Relaxed structures from a DFT study of Si on Cu's site in Cu (Fm-3m)

They can include metastable forms and reference structures, such as a clean host or a free molecule. Learned potentials proposed many of the starting structures, and made any amorphous part.

A periodic cell (Cu215Si), relaxed in r2SCAN:
216
Lattice="0 10.7276 10.7276 10.7276 0 10.7276 10.7276 10.7276 0" pbc="T T T"
Si 0 0 0
Cu 1.783 1.783 0
Cu 3.574 3.574 0
Cu 5.364 5.364 0
Cu 7.154 7.154 0
Cu 8.945 8.945 0
Cu 1.783 0 1.783
Cu 0 1.783 1.783
Cu 3.576 1.789 1.789
Cu 1.789 3.576 1.789
Cu 5.364 3.577 1.789
Cu 3.577 5.364 1.789
Cu 7.151 5.364 1.789
Cu 5.364 7.151 1.789
Cu 8.939 7.151 1.789
Cu 7.151 8.939 1.789
Cu 10.728 8.945 1.783
Cu 8.945 10.728 1.783
Cu 3.574 0 3.574
Cu 1.789 1.789 3.576
Cu 5.364 1.789 3.577
Cu 0 3.574 3.574
Cu 3.577 3.577 3.577
Cu 7.151 3.576 3.576
Cu 1.789 5.364 3.577
Cu 5.364 5.364 3.576
Cu 8.939 5.364 3.577
Cu 3.576 7.151 3.576
Cu 7.15 7.15 3.577
Cu 10.728 7.154 3.574
Cu 5.364 8.939 3.577
Cu 8.939 8.939 3.576
Cu 12.516 8.939 3.576
Cu 7.154 10.728 3.574
Cu 10.728 10.728 3.598
Cu 8.939 12.516 3.576
Cu 5.364 0 5.364
Cu 3.577 1.789 5.364
Cu 7.151 1.789 5.364
Cu 1.789 3.577 5.364
Cu 5.364 3.576 5.364
Cu 8.939 3.577 5.364
Cu 0 5.364 5.364
Cu 3.576 5.364 5.364
Cu 7.151 5.364 5.364
Cu 10.728 5.364 5.364
Cu 1.789 7.151 5.364
Cu 5.364 7.151 5.364
Cu 8.939 7.151 5.364
Cu 12.516 7.151 5.364
Cu 3.577 8.939 5.364
Cu 7.151 8.939 5.364
Cu 10.728 8.936 5.367
Cu 14.304 8.939 5.364
Cu 5.364 10.728 5.364
Cu 8.936 10.728 5.367
Cu 12.519 10.728 5.367
Cu 7.151 12.516 5.364
Cu 10.728 12.519 5.367
Cu 8.939 14.304 5.364
Cu 7.154 0 7.154
Cu 5.364 1.789 7.151
Cu 8.939 1.789 7.151
Cu 3.576 3.576 7.151
Cu 7.15 3.577 7.15
Cu 10.728 3.574 7.154
Cu 1.789 5.364 7.151
Cu 5.364 5.364 7.151
Cu 8.939 5.364 7.151
Cu 12.516 5.364 7.151
Cu 0 7.154 7.154
Cu 3.577 7.15 7.15
Cu 7.151 7.151 7.151
Cu 10.728 7.152 7.152
Cu 14.304 7.151 7.151
Cu 1.789 8.939 7.151
Cu 5.364 8.939 7.151
Cu 8.939 8.939 7.152
Cu 12.516 8.939 7.152
Cu 16.091 8.939 7.151
Cu 3.574 10.728 7.154
Cu 7.152 10.728 7.152
Cu 10.728 10.728 7.152
Cu 14.304 10.728 7.152
Cu 5.364 12.516 7.151
Cu 8.939 12.516 7.152
Cu 12.516 12.516 7.152
Cu 7.151 14.304 7.151
Cu 10.728 14.304 7.152
Cu 8.939 16.091 7.151
Cu 8.945 0 8.945
Cu 7.151 1.789 8.939
Cu 10.728 1.783 8.945
Cu 5.364 3.577 8.939
Cu 8.939 3.576 8.939
Cu 12.516 3.576 8.939
Cu 3.577 5.364 8.939
Cu 7.151 5.364 8.939
Cu 10.728 5.367 8.936
Cu 14.304 5.364 8.939
Cu 1.789 7.151 8.939
Cu 5.364 7.151 8.939
Cu 8.939 7.152 8.939
Cu 12.516 7.152 8.939
Cu 16.091 7.151 8.939
Cu 0 8.945 8.945
Cu 3.576 8.939 8.939
Cu 7.152 8.939 8.939
Cu 10.728 8.94 8.94
Cu 14.303 8.939 8.939
Cu 17.879 8.939 8.939
Cu 1.783 10.728 8.945
Cu 5.367 10.728 8.936
Cu 8.94 10.728 8.94
Cu 12.515 10.728 8.94
Cu 16.088 10.728 8.936
Cu 3.576 12.516 8.939
Cu 7.152 12.516 8.939
Cu 10.728 12.515 8.94
Cu 14.303 12.516 8.939
Cu 5.364 14.304 8.939
Cu 8.939 14.303 8.939
Cu 12.516 14.303 8.939
Cu 7.151 16.091 8.939
Cu 10.728 16.088 8.936
Cu 8.939 17.879 8.939
Cu 8.945 1.783 10.728
Cu 7.154 3.574 10.728
Cu 10.728 3.598 10.728
Cu 5.364 5.364 10.728
Cu 8.936 5.367 10.728
Cu 12.519 5.367 10.728
Cu 3.574 7.154 10.728
Cu 7.152 7.152 10.728
Cu 10.728 7.152 10.728
Cu 14.304 7.152 10.728
Cu 1.783 8.945 10.728
Cu 5.367 8.936 10.728
Cu 8.94 8.94 10.728
Cu 12.515 8.94 10.728
Cu 16.088 8.936 10.728
Cu 3.598 10.728 10.728
Cu 7.152 10.728 10.728
Cu 10.728 10.728 10.728
Cu 14.303 10.728 10.728
Cu 17.857 10.728 10.728
Cu 5.367 12.519 10.728
Cu 8.94 12.515 10.728
Cu 12.515 12.515 10.728
Cu 16.088 12.519 10.728
Cu 7.152 14.304 10.728
Cu 10.728 14.303 10.728
Cu 14.304 14.304 10.728
Cu 8.936 16.088 10.728
Cu 12.519 16.088 10.728
Cu 10.728 17.857 10.728
Cu 8.939 3.576 12.516
Cu 7.151 5.364 12.516
Cu 10.728 5.367 12.519
Cu 5.364 7.151 12.516
Cu 8.939 7.152 12.516
Cu 12.516 7.152 12.516
Cu 3.576 8.939 12.516
Cu 7.152 8.939 12.516
Cu 10.728 8.94 12.515
Cu 14.303 8.939 12.516
Cu 5.367 10.728 12.519
Cu 8.94 10.728 12.515
Cu 12.515 10.728 12.515
Cu 16.088 10.728 12.519
Cu 7.152 12.516 12.516
Cu 10.728 12.515 12.515
Cu 14.303 12.516 12.516
Cu 17.879 12.516 12.516
Cu 8.939 14.303 12.516
Cu 12.516 14.303 12.516
Cu 16.091 14.304 12.516
Cu 10.728 16.088 12.519
Cu 14.304 16.091 12.516
Cu 12.516 17.879 12.516
Cu 8.939 5.364 14.304
Cu 7.151 7.151 14.304
Cu 10.728 7.152 14.304
Cu 5.364 8.939 14.304
Cu 8.939 8.939 14.303
Cu 12.516 8.939 14.303
Cu 7.152 10.728 14.304
Cu 10.728 10.728 14.303
Cu 14.304 10.728 14.304
Cu 8.939 12.516 14.303
Cu 12.516 12.516 14.303
Cu 16.091 12.516 14.304
Cu 10.728 14.304 14.304
Cu 14.304 14.304 14.304
Cu 17.878 14.305 14.305
Cu 12.516 16.091 14.304
Cu 16.091 16.091 14.304
Cu 14.305 17.878 14.305
Cu 8.939 7.151 16.091
Cu 7.151 8.939 16.091
Cu 10.728 8.936 16.088
Cu 8.936 10.728 16.088
Cu 12.519 10.728 16.088
Cu 10.728 12.519 16.088
Cu 14.304 12.516 16.091
Cu 12.516 14.304 16.091
Cu 16.091 14.304 16.091
Cu 14.304 16.091 16.091
Cu 17.879 16.091 16.091
Cu 16.091 17.879 16.091
Cu 8.939 8.939 17.879
Cu 10.728 10.728 17.857
Cu 12.516 12.516 17.879
Cu 14.305 14.305 17.878
Cu 16.091 16.091 17.879
Cu 17.878 17.878 17.878
